Relaxed structures: Pm-3m ScAl3(110) on P21/m ZrS3(001)

3 cells of ScAl3(110) on 4 of ZrS3(001), with [1-11] along [010]; the film is strained by +2.9% and +2.9% in the plane and −1.1% along its normal. The learned potential PET-MAD placed the film on the substrate, for up to three pairs of terminations. DFT then relaxed up to 6 Å on each side of the interface, with the rest of the substrate held and the rest of the film rigid, and the same atoms of each slab alone.

The interface (36 Al, 72 S, 12 Sc and 24 Zr atoms), relaxed in r2SCAN+rVV10:
144
Lattice="7.2734 0 0 0 10.2858 0 0 0 50.4" pbc="T T F"
S 0.91 5.057 7.347
S 4.546 5.057 7.347
S 0.91 10.2 7.347
S 4.546 10.2 7.347
S 0.903 1.978 7.354
S 4.54 1.978 7.354
S 0.903 7.121 7.354
S 4.54 7.121 7.354
Zr 2.726 0.947 8.923
Zr 6.362 0.947 8.923
Zr 2.726 6.089 8.923
Zr 6.362 6.089 8.923
S 2.728 3.518 9.835
S 6.364 3.518 9.835
S 2.728 8.661 9.835
S 6.364 8.661 9.835
S 0.908 0.942 10.787
S 4.545 0.942 10.787
S 0.908 6.085 10.787
S 4.545 6.085 10.787
Zr 0.909 3.515 11.698
Zr 4.546 3.515 11.698
Zr 0.909 8.658 11.698
Zr 4.546 8.658 11.698
S 2.728 2.474 13.258
S 6.364 2.474 13.258
S 2.728 4.537 13.278
S 6.364 4.537 13.278
S 2.728 7.617 13.258
S 6.364 7.617 13.258
S 2.728 9.68 13.278
S 6.364 9.68 13.278
S 0.909 1.086 16.298
S 4.546 1.086 16.298
S 0.909 3.149 16.318
S 4.546 3.149 16.318
S 0.909 6.229 16.298
S 4.546 6.229 16.298
S 0.909 8.292 16.318
S 4.546 8.292 16.318
Zr 2.728 2.108 17.878
Zr 6.364 2.108 17.878
Zr 2.728 7.251 17.878
Zr 6.364 7.251 17.878
S 2.728 4.681 18.775
S 6.364 4.681 18.775
S 2.728 9.824 18.775
S 6.364 9.824 18.775
S 0.909 2.108 19.748
S 4.546 2.108 19.748
S 0.909 7.251 19.748
S 4.546 7.251 19.748
Zr 0.909 4.681 20.645
Zr 4.546 4.681 20.645
Zr 0.909 9.823 20.645
Zr 4.546 9.823 20.645
S 2.728 0.56 22.224
S 6.364 0.56 22.224
S 2.728 3.64 22.205
S 6.364 3.64 22.205
S 2.728 5.703 22.224
S 6.364 5.703 22.224
S 2.728 8.783 22.205
S 6.364 8.783 22.205
S 0.909 2.251 25.244
S 4.546 2.251 25.244
S 0.909 7.394 25.244
S 4.546 7.394 25.244
S 0.909 4.315 25.264
S 4.546 4.315 25.264
S 0.909 9.458 25.264
S 4.546 9.458 25.264
Zr 2.728 3.274 26.824
Zr 6.364 3.274 26.824
Zr 2.728 8.417 26.824
Zr 6.364 8.417 26.824
S 2.7 0.695 27.694
S 6.336 0.703 27.712
S 2.692 5.838 27.782
S 6.402 5.837 27.78
S 4.546 3.267 28.685
S 0.89 8.398 28.668
S 4.556 8.427 28.668
S 0.907 3.272 28.752
Zr 0.906 0.609 29.547
Zr 4.492 0.658 29.561
Zr 4.557 5.908 29.575
Zr 0.897 5.841 29.741
S 2.73 7.097 31.023
S 2.682 9.517 31.025
S 6.324 1.751 31.108
S 2.649 1.732 31.152
S 6.408 7.076 31.2
S 6.297 9.865 31.158
S 4.415 4.392 31.564
S 1.034 4.368 32.091
Sc 3.737 0.215 33.148
Sc 1.098 6.811 33.053
Sc 6.148 3.492 33.15
Al 6.061 8.564 33.229
Al 1.475 2.001 33.261
Al 3.696 5.372 33.398
Al 3.613 7.909 34.544
Al 1.264 9.531 34.467
Al 6.092 0.997 34.644
Al 3.742 2.699 34.708
Al 6.098 6.085 34.727
Al 1.224 4.438 34.764
Al 1.238 6.999 36.034
Sc 6.113 8.723 36.046
Al 3.673 0.129 36.057
Sc 1.24 1.855 36.05
Al 6.101 3.548 36.089
Sc 3.652 5.279 36.108
Al 3.652 7.887 37.445
Al 1.278 9.529 37.44
Al 6.088 0.991 37.485
Al 3.688 2.672 37.491
Al 1.24 4.42 37.536
Al 6.123 6.127 37.48
Al 1.256 1.843 38.938
Al 3.681 5.272 38.938
Al 6.105 8.7 38.938
Sc 3.68 0.13 38.961
Sc 6.105 3.559 38.961
Sc 1.256 6.988 38.961
Al 6.102 0.99 40.377
Al 3.682 2.702 40.372
Al 1.253 4.419 40.377
Al 6.106 6.13 40.372
Al 3.678 7.848 40.377
Al 1.257 9.559 40.372
Sc 1.256 1.845 41.781
Sc 3.681 5.273 41.781
Sc 6.106 8.702 41.781
Al 3.681 0.13 42.02
Al 6.105 3.559 42.02
Al 1.256 6.988 42.02
Al 6.045 1.035 43.136
Al 3.752 2.656 43.13
Al 1.196 4.464 43.136
Al 6.177 6.084 43.13
Al 3.62 7.892 43.136
Al 1.328 9.513 43.13

The strained slab of Pm-3m ScAl3(110) alone (36 Al and 12 Sc atoms), relaxed in r2SCAN+rVV10:
48
Lattice="7.2734 0 0 0 10.2858 0 0 0 23.04" pbc="T T F"
Sc 3.628 0.135 6.555
Al 1.203 1.849 6.557
Sc 6.052 3.563 6.555
Al 3.627 5.278 6.557
Sc 1.203 6.992 6.555
Al 6.052 8.706 6.557
Al 6.056 0.978 7.901
Al 3.624 2.72 7.9
Al 1.207 4.406 7.901
Al 6.049 6.149 7.9
Al 3.631 7.835 7.901
Al 1.2 9.577 7.9
Al 3.629 0.133 9.407
Al 6.054 3.562 9.407
Al 1.205 6.99 9.407
Sc 1.205 1.848 9.451
Sc 3.629 5.276 9.451
Sc 6.054 8.705 9.451
Al 6.036 1.009 10.805
Al 3.65 2.686 10.803
Al 1.187 4.437 10.805
Al 6.074 6.114 10.803
Al 3.611 7.866 10.805
Al 1.225 9.543 10.803
Sc 3.631 0.133 12.295
Al 1.207 1.845 12.273
Sc 6.056 3.561 12.295
Al 3.632 5.274 12.273
Sc 1.207 6.99 12.295
Al 6.056 8.703 12.273
Al 6.053 0.993 13.712
Al 3.633 2.704 13.707
Al 1.204 4.421 13.712
Al 6.057 6.133 13.707
Al 3.629 7.85 13.712
Al 1.208 9.561 13.707
Sc 1.207 1.847 15.115
Sc 3.632 5.276 15.115
Sc 6.056 8.704 15.115
Al 3.632 0.133 15.354
Al 6.056 3.561 15.354
Al 1.207 6.99 15.354
Al 5.995 1.037 16.471
Al 3.703 2.658 16.465
Al 1.147 4.466 16.471
Al 6.128 6.087 16.465
Al 3.571 7.894 16.471
Al 1.279 9.515 16.465

The interface (36 Al, 72 S, 12 Sc and 24 Zr atoms), relaxed in r2SCAN+rVV10:
144
Lattice="7.2734 0 0 0 10.2858 0 0 0 50.4" pbc="T T F"
S 0.903 1.978 7.234
S 4.54 1.978 7.234
S 0.91 5.057 7.227
S 4.546 5.057 7.227
S 0.903 7.121 7.234
S 4.54 7.121 7.234
S 0.91 10.2 7.227
S 4.546 10.2 7.227
Zr 2.726 0.947 8.803
Zr 6.362 0.947 8.803
Zr 2.726 6.089 8.803
Zr 6.362 6.089 8.803
S 2.728 3.518 9.715
S 6.364 3.518 9.715
S 2.728 8.661 9.715
S 6.364 8.661 9.715
S 0.908 0.942 10.667
S 4.545 0.942 10.667
S 0.908 6.085 10.667
S 4.545 6.085 10.667
Zr 0.909 3.515 11.578
Zr 4.546 3.515 11.578
Zr 0.909 8.658 11.578
Zr 4.546 8.658 11.578
S 2.728 2.474 13.138
S 6.364 2.474 13.138
S 2.728 7.617 13.138
S 6.364 7.617 13.138
S 2.728 4.537 13.158
S 6.364 4.537 13.158
S 2.728 9.68 13.158
S 6.364 9.68 13.158
S 0.909 1.086 16.178
S 4.546 1.086 16.178
S 0.909 3.149 16.198
S 4.546 3.149 16.198
S 0.909 6.229 16.178
S 4.546 6.229 16.178
S 0.909 8.292 16.198
S 4.546 8.292 16.198
Zr 2.728 2.108 17.758
Zr 6.364 2.108 17.758
Zr 2.728 7.251 17.758
Zr 6.364 7.251 17.758
S 2.728 4.681 18.655
S 6.364 4.681 18.655
S 2.728 9.824 18.655
S 6.364 9.824 18.655
S 0.909 2.108 19.628
S 4.546 2.108 19.628
S 0.909 7.251 19.628
S 4.546 7.251 19.628
Zr 0.909 4.681 20.525
Zr 4.546 4.681 20.525
Zr 0.909 9.823 20.525
Zr 4.546 9.823 20.525
S 2.728 0.56 22.104
S 6.364 0.56 22.104
S 2.728 3.64 22.084
S 6.364 3.64 22.084
S 2.728 5.703 22.104
S 6.364 5.703 22.104
S 2.728 8.783 22.084
S 6.364 8.783 22.084
S 0.909 2.251 25.124
S 4.546 2.251 25.124
S 0.909 4.315 25.144
S 4.546 4.315 25.144
S 0.909 7.394 25.124
S 4.546 7.394 25.124
S 0.909 9.458 25.144
S 4.546 9.458 25.144
Zr 2.728 3.274 26.704
Zr 6.364 3.274 26.704
Zr 2.728 8.417 26.704
Zr 6.364 8.417 26.704
S 2.732 5.849 27.516
S 6.363 5.833 27.54
S 2.749 0.7 27.689
S 6.354 0.67 27.692
S 0.922 3.253 28.555
S 4.543 3.256 28.562
S 0.916 8.401 28.56
S 4.551 8.431 28.607
Zr 0.935 5.803 29.372
Zr 4.529 5.816 29.368
Zr 0.941 0.635 29.551
Zr 4.537 0.689 29.615
S 6.41 1.794 30.928
S 2.72 6.919 30.864
S 6.357 6.865 30.885
S 2.725 4.812 30.977
S 6.365 4.766 30.974
S 2.697 1.928 31.084
S 0.871 9.376 31.671
S 4.492 9.579 31.967
Al 6.517 0.247 32.701
Al 3.849 1.284 33.159
Al 1.669 7.835 33.211
Al 1.533 2.825 33.338
Al 6.405 4.577 33.389
Al 4.153 6.247 33.571
Al 4.014 3.699 34.491
Al 6.528 7.115 34.545
Al 1.614 0.383 34.619
Sc 4.106 8.934 34.566
Sc 6.442 2.079 34.812
Sc 1.636 5.422 34.755
Al 6.526 9.714 35.992
Al 4.022 1.151 36.084
Al 1.638 8.094 36.077
Al 1.625 2.861 36.17
Al 6.481 4.643 36.168
Al 4.014 6.375 36.221
Sc 1.619 0.321 37.549
Sc 4.067 3.731 37.517
Sc 6.504 7.197 37.532
Al 4.061 8.901 37.506
Al 6.486 2.036 37.592
Al 1.641 5.466 37.575
Al 4.054 1.189 39.016
Al 1.64 2.896 39.013
Al 6.479 4.618 39.016
Al 4.065 6.324 39.013
Al 1.629 8.046 39.016
Al 6.489 9.753 39.013
Al 1.634 0.33 40.436
Sc 6.481 2.044 40.381
Al 4.058 3.759 40.436
Sc 1.632 5.473 40.381
Al 6.482 7.187 40.436
Sc 4.057 8.901 40.381
Al 4.074 1.177 41.931
Al 1.616 2.914 41.933
Al 6.499 4.605 41.931
Al 4.04 6.342 41.933
Al 1.65 8.034 41.931
Al 6.465 9.771 41.933
Sc 1.63 0.331 43.281
Al 6.48 2.046 43.272
Sc 4.054 3.76 43.281
Al 1.631 5.474 43.272
Sc 6.479 7.188 43.281
Al 4.056 8.903 43.272

The strained slab of Pm-3m ScAl3(110) alone (36 Al and 12 Sc atoms), relaxed in r2SCAN+rVV10:
48
Lattice="7.2734 0 0 0 10.2858 0 0 0 23.04" pbc="T T F"
Al 4.039 1.22 6.55
Al 1.71 2.873 6.55
Al 6.463 4.648 6.55
Al 4.134 6.301 6.55
Al 1.615 8.077 6.55
Al 6.56 9.73 6.551
Al 1.663 0.331 7.68
Al 4.087 3.76 7.68
Al 6.512 7.189 7.68
Sc 6.511 2.046 7.907
Sc 1.662 5.474 7.907
Sc 4.087 8.903 7.907
Al 4.078 1.193 9.32
Al 1.672 2.898 9.32
Al 6.502 4.622 9.32
Al 4.096 6.327 9.32
Al 1.653 8.05 9.32
Al 6.521 9.755 9.32
Sc 1.663 0.331 10.728
Al 6.511 2.045 10.734
Sc 4.087 3.759 10.728
Al 1.662 5.474 10.734
Sc 6.512 7.188 10.728
Al 4.087 8.902 10.734
Al 4.082 1.191 12.207
Al 1.669 2.898 12.205
Al 6.507 4.62 12.207
Al 4.093 6.326 12.205
Al 1.658 8.048 12.207
Al 6.518 9.755 12.205
Al 1.662 0.332 13.627
Sc 6.509 2.046 13.573
Al 4.087 3.76 13.627
Sc 1.661 5.474 13.573
Al 6.511 7.189 13.627
Sc 4.085 8.903 13.573
Al 4.103 1.179 15.122
Al 1.644 2.916 15.124
Al 6.527 4.607 15.122
Al 4.069 6.344 15.124
Al 1.678 8.036 15.122
Al 6.493 9.773 15.124
Sc 1.658 0.333 16.473
Al 6.509 2.048 16.464
Sc 4.083 3.761 16.473
Al 1.66 5.476 16.464
Sc 6.507 7.19 16.473
Al 4.084 8.905 16.464
